Relaxed structures: Mo4CrSi3

In Mo4CrSi3, every Mo atom was replaced by V, Mn or Re. Each began in the structure of Mo4CrSi3, and the atoms and the lattice relaxed within its symmetry.

Mo4CrSi3 (I4/mcm), relaxed in SG4 (VASP):
{"group": "I4/mcm", "cell": {"a": 9.54, "c": 4.751}, "sites": [["Cr", "4b", 0, 0.5, 0.25], ["Mo", "16k", 0.0796, 0.2255, 0], ["Si", "4a", 0, 0, 0.25], ["Si", "8h", 0.1599, 0.3401, 0.5]]}

V4CrSi3 (I4/mcm), relaxed in PBEsol (VASP):
{"group": "I4/mcm", "cell": {"a": 9.239, "c": 4.654}, "sites": [["Cr", "4b", 0, 0.5, 0.25], ["Si", "4a", 0, 0, 0.25], ["Si", "8h", 0.1632, 0.3368, 0.5], ["V", "16k", 0.077, 0.2257, 0]]}

Mn4CrSi3 (I4/mcm), spin-polarized, relaxed in PBEsol (VASP):
{"group": "I4/mcm", "cell": {"a": 8.855, "c": 4.499}, "sites": [["Cr", "4b", 0, 0.5, 0.25], ["Mn", "16k", 0.075, 0.2244, 0], ["Si", "4a", 0, 0, 0.25], ["Si", "8h", 0.17, 0.33, 0.5]]}

Re4CrSi3 (I4/mcm), relaxed in PBEsol (VASP):
{"group": "I4/mcm", "cell": {"a": 9.394, "c": 4.725}, "sites": [["Cr", "4b", 0, 0.5, 0.25], ["Re", "16k", 0.0742, 0.2265, 0], ["Si", "4a", 0, 0, 0.25], ["Si", "8h", 0.1656, 0.3344, 0.5]]}

Re4CrSi3 (I4/mcm), relaxed in SG4 (VASP):
{"group": "I4/mcm", "cell": {"a": 9.391, "c": 4.724}, "sites": [["Cr", "4b", 0, 0.5, 0.25], ["Re", "16k", 0.0742, 0.2263, 0], ["Si", "4a", 0, 0, 0.25], ["Si", "8h", 0.1656, 0.3344, 0.5]]}

V4CrSi3 (I4/mcm), held on the lattice of Mo4CrSi3, relaxed in r2SCAN (VASP):
{"group": "I4/mcm", "cell": {"a": 9.579, "c": 4.773}, "sites": [["Cr", "4b", 0, 0.5, 0.25], ["Si", "4a", 0, 0, 0.25], ["Si", "8h", 0.1612, 0.3388, 0.5], ["V", "16k", 0.0774, 0.2239, 0]]}

V4CrSi3 (I4/mcm), held on the lattice of Mo4CrSi3, relaxed in PBEsol (VASP):
{"group": "I4/mcm", "cell": {"a": 9.543, "c": 4.752}, "sites": [["Cr", "4b", 0, 0.5, 0.25], ["Si", "4a", 0, 0, 0.25], ["Si", "8h", 0.1622, 0.3378, 0.5], ["V", "16k", 0.0769, 0.2252, 0]]}
